Relaxed structures: Pnnm CuSe2(001) on Fm-3m ZrO2(111)

3 cells of CuSe2(001) on 8 of ZrO2(111), with [010] along [1-21]; the film is strained by +0.4% and −4.3% in the plane and +2.1% along its normal. The learned potential PET-MAD placed the film on the substrate, for up to three pairs of terminations. DFT then relaxed up to 6 Å on each side of the interface, with the rest of the substrate held and the rest of the film rigid, and the same atoms of each slab alone.

The interface (21 Cu, 112 O, 42 Se and 56 Zr atoms), relaxed in r2SCAN+rVV10:
231
Lattice="0 6.2226 0 -14.3704 0 0 0 0 46.08" pbc="T T F"
O -14.367 2.074 6.648
O -10.775 2.074 6.648
O -7.182 2.074 6.648
O -3.59 2.074 6.648
O -12.571 5.186 6.648
O -8.979 5.186 6.648
O -5.386 5.186 6.648
O -1.793 5.186 6.648
Zr -12.576 3.103 7.443
Zr -8.983 3.103 7.443
Zr -5.391 3.103 7.443
Zr -1.798 3.103 7.443
Zr -10.779 6.214 7.443
Zr -7.187 6.214 7.443
Zr -3.594 6.214 7.443
Zr -0.002 6.214 7.443
O -12.572 1.035 8.182
O -8.979 1.035 8.182
O -5.387 1.035 8.182
O -1.794 1.035 8.182
O -14.368 4.146 8.182
O -10.776 4.146 8.182
O -7.183 4.146 8.182
O -3.591 4.146 8.182
O -12.573 3.109 9.59
O -8.981 3.109 9.59
O -5.388 3.109 9.59
O -1.796 3.109 9.59
O -10.777 6.221 9.59
O -7.184 6.221 9.59
O -3.592 6.221 9.59
O 0.001 6.221 9.59
Zr -12.579 1.035 10.336
Zr -8.986 1.035 10.336
Zr -5.393 1.035 10.336
Zr -1.801 1.035 10.336
Zr -10.782 4.146 10.336
Zr -7.19 4.146 10.336
Zr -3.597 4.146 10.336
Zr -0.004 4.146 10.336
O -10.777 2.072 11.065
O -7.184 2.072 11.065
O -3.592 2.072 11.065
O 0.001 2.072 11.065
O -12.573 5.184 11.065
O -8.981 5.184 11.065
O -5.388 5.184 11.065
O -1.796 5.184 11.065
O -12.574 1.037 12.535
O -8.982 1.037 12.535
O -5.389 1.037 12.535
O -1.796 1.037 12.535
O -10.778 4.148 12.535
O -7.185 4.148 12.535
O -3.593 4.148 12.535
O 0 4.148 12.535
Zr -10.778 2.074 13.268
Zr -7.185 2.074 13.268
Zr -3.593 2.074 13.268
Zr 0 2.074 13.268
Zr -12.574 5.186 13.268
Zr -8.982 5.186 13.268
Zr -5.389 5.186 13.268
Zr -1.796 5.186 13.268
O -10.778 0 14.001
O -7.185 0 14.001
O -3.593 0 14.001
O 0 0 14.001
O -12.574 3.111 14.001
O -8.982 3.111 14.001
O -5.389 3.111 14.001
O -1.796 3.111 14.001
O -10.778 2.074 15.468
O -7.185 2.074 15.468
O -3.593 2.074 15.468
O 0 2.074 15.468
O -12.574 5.186 15.468
O -8.982 5.186 15.468
O -5.389 5.186 15.468
O -1.796 5.186 15.468
Zr -10.778 0 16.201
Zr -7.185 0 16.201
Zr -3.593 0 16.201
Zr 0 0 16.201
Zr -12.574 3.111 16.201
Zr -8.982 3.111 16.201
Zr -5.389 3.111 16.201
Zr -1.796 3.111 16.201
O -12.574 1.037 16.935
O -8.982 1.037 16.935
O -5.389 1.037 16.935
O -1.796 1.037 16.935
O -10.778 4.148 16.935
O -7.185 4.148 16.935
O -3.593 4.148 16.935
O 0 4.148 16.935
O -10.778 0 18.401
O -7.185 0 18.401
O -3.593 0 18.401
O 0 0 18.401
O -12.574 3.111 18.401
O -8.982 3.111 18.401
O -5.389 3.111 18.401
O -1.796 3.111 18.401
Zr -12.574 1.037 19.135
Zr -8.982 1.037 19.135
Zr -5.389 1.037 19.135
Zr -1.796 1.037 19.135
Zr -10.778 4.148 19.135
Zr -7.185 4.148 19.135
Zr -3.593 4.148 19.135
Zr 0 4.148 19.135
O -10.778 2.074 19.868
O -7.185 2.074 19.868
O -3.593 2.074 19.868
O 0 2.074 19.868
O -12.574 5.186 19.868
O -8.982 5.186 19.868
O -5.389 5.186 19.868
O -1.796 5.186 19.868
O -12.587 0.944 21.303
O -9.01 0.925 21.287
O -5.395 0.985 21.284
O -1.768 0.981 21.292
O -14.357 4.246 21.43
O -10.831 4.259 21.391
O -7.16 4.254 21.37
O -3.571 4.259 21.417
Zr -5.396 5.248 22.02
Zr -14.332 2.094 22.083
Zr -10.751 2.074 22.067
Zr -7.217 2.099 22.052
Zr -3.58 2.138 22.093
Zr -12.569 5.205 22.118
Zr -8.996 5.168 22.072
Zr -1.788 5.259 22.086
O -8.999 3.032 22.532
O -5.401 3.012 22.719
O -12.537 2.958 22.783
O -1.743 2.983 22.777
O -7.224 0.121 22.887
O -3.585 0.213 22.894
O -10.804 0.124 22.971
O -0.011 0.163 22.987
O -5.368 5.109 24.09
O -9.008 4.941 24.183
O -1.91 5.056 24.171
O -7.242 2.377 24.25
O -12.623 4.969 24.275
O -10.666 2.344 24.389
O -3.598 2.477 24.354
O -14.312 2.392 24.47
Zr -5.439 3.221 24.911
Zr -7.157 6.196 24.949
Zr -3.65 0.105 24.982
Zr -1.738 3.179 24.978
Zr -0.038 0.067 25.09
Zr -12.418 3.077 25.05
Zr -10.736 6.202 25.065
Zr -8.875 3.135 25.188
O -12.529 0.924 25.527
O -8.905 0.891 25.489
O -1.868 1.025 25.458
O -5.452 1.065 25.455
O -7.095 4.361 25.903
O -10.719 4.379 26.117
O -0.34 4.53 26.14
O -3.866 4.608 26.103
Se -0.377 1.08 27.969
Se -3.711 2.256 28.04
Se -8.632 2.517 27.964
Se -13.046 2.679 28.035
Cu -4.525 4.614 27.961
Cu -9.793 4.675 27.957
Cu -14.159 4.851 28.015
Se -10.332 0.881 28.076
Se -5.46 0.745 28.35
Se -7.935 5.492 29.709
Cu -2.125 1.669 29.827
Se -6.078 4.046 29.779
Cu -11.723 1.72 29.931
Se -1.267 4.057 29.915
Se -3.068 5.526 29.856
Se -12.729 5.583 29.906
Cu -6.998 1.668 29.96
Se -10.912 4.123 30.046
Cu -4.59 4.793 31.723
Cu -9.303 4.875 31.746
Se -10.264 0.994 31.839
Se -0.735 0.986 31.811
Se -13.26 2.412 31.821
Se -8.438 2.448 31.8
Se -3.691 2.425 31.822
Cu -14.178 4.817 31.775
Se -5.487 0.96 31.893
Cu -11.765 1.71 33.69
Cu -6.975 1.71 33.69
Cu -2.185 1.71 33.69
Se -10.845 4.111 33.692
Se -6.055 4.111 33.692
Se -1.265 4.111 33.692
Se -12.686 5.537 33.696
Se -7.896 5.537 33.696
Se -3.106 5.537 33.696
Se -10.286 0.993 35.605
Se -5.496 0.993 35.605
Se -0.706 0.993 35.605
Se -13.247 2.428 35.603
Se -8.456 2.428 35.603
Se -3.666 2.428 35.603
Cu -14.161 4.827 35.591
Cu -9.371 4.827 35.591
Cu -4.581 4.827 35.591
Se -10.899 4.034 37.411
Se -6.109 4.034 37.411
Se -1.319 4.034 37.411
Se -12.632 5.611 37.414
Se -7.842 5.611 37.414
Se -3.052 5.611 37.414
Cu -11.765 1.713 37.615
Cu -6.975 1.713 37.615
Cu -2.185 1.713 37.615
Cu -14.164 4.824 39.019
Cu -9.374 4.824 39.019
Cu -4.584 4.824 39.019
Se -10.222 0.898 39.478
Se -5.432 0.898 39.478
Se -0.642 0.898 39.478
Se -13.321 2.524 39.481
Se -8.531 2.524 39.481
Se -3.741 2.524 39.481

The strained slab of Pnnm CuSe2(001) alone (21 Cu and 42 Se atoms), relaxed in r2SCAN+rVV10:
63
Lattice="0 6.2226 0 -14.3704 0 0 0 0 25.6" pbc="T T F"
Se -10.214 0.926 7.022
Se -5.424 0.926 7.024
Se -0.634 0.926 7.023
Se -13.293 2.53 7.022
Se -8.503 2.53 7.023
Se -3.713 2.53 7.021
Cu -14.149 4.839 7.439
Cu -9.359 4.84 7.439
Cu -4.569 4.839 7.439
Cu -11.753 1.728 8.88
Cu -6.963 1.728 8.881
Cu -2.173 1.728 8.88
Se -10.885 4.064 9.082
Se -6.095 4.064 9.082
Se -1.305 4.064 9.082
Se -12.621 5.613 9.082
Se -7.831 5.613 9.082
Se -3.041 5.613 9.081
Se -10.276 1.013 10.892
Se -5.486 1.013 10.893
Se -0.696 1.013 10.893
Se -13.23 2.442 10.893
Se -8.44 2.442 10.893
Se -3.65 2.442 10.893
Cu -14.147 4.84 10.897
Cu -9.358 4.84 10.898
Cu -4.567 4.84 10.898
Cu -11.753 1.724 12.801
Cu -6.963 1.724 12.801
Cu -2.172 1.724 12.801
Se -10.833 4.125 12.803
Se -6.043 4.125 12.803
Se -1.253 4.125 12.803
Se -12.674 5.551 12.807
Se -7.883 5.551 12.807
Se -3.093 5.551 12.807
Se -10.274 1.008 14.716
Se -5.484 1.008 14.716
Se -0.694 1.008 14.716
Se -13.234 2.443 14.714
Se -8.444 2.443 14.714
Se -3.654 2.443 14.714
Cu -14.149 4.842 14.702
Cu -9.359 4.842 14.702
Cu -4.568 4.842 14.702
Se -10.886 4.048 16.523
Se -6.096 4.048 16.523
Se -1.306 4.048 16.523
Se -12.619 5.626 16.526
Se -7.829 5.626 16.526
Se -3.039 5.626 16.526
Cu -11.753 1.727 16.726
Cu -6.962 1.727 16.726
Cu -2.172 1.727 16.726
Cu -14.152 4.839 18.13
Cu -9.362 4.839 18.13
Cu -4.572 4.839 18.13
Se -10.209 0.913 18.589
Se -5.419 0.913 18.589
Se -0.629 0.913 18.589
Se -13.309 2.538 18.592
Se -8.518 2.538 18.592
Se -3.728 2.538 18.592
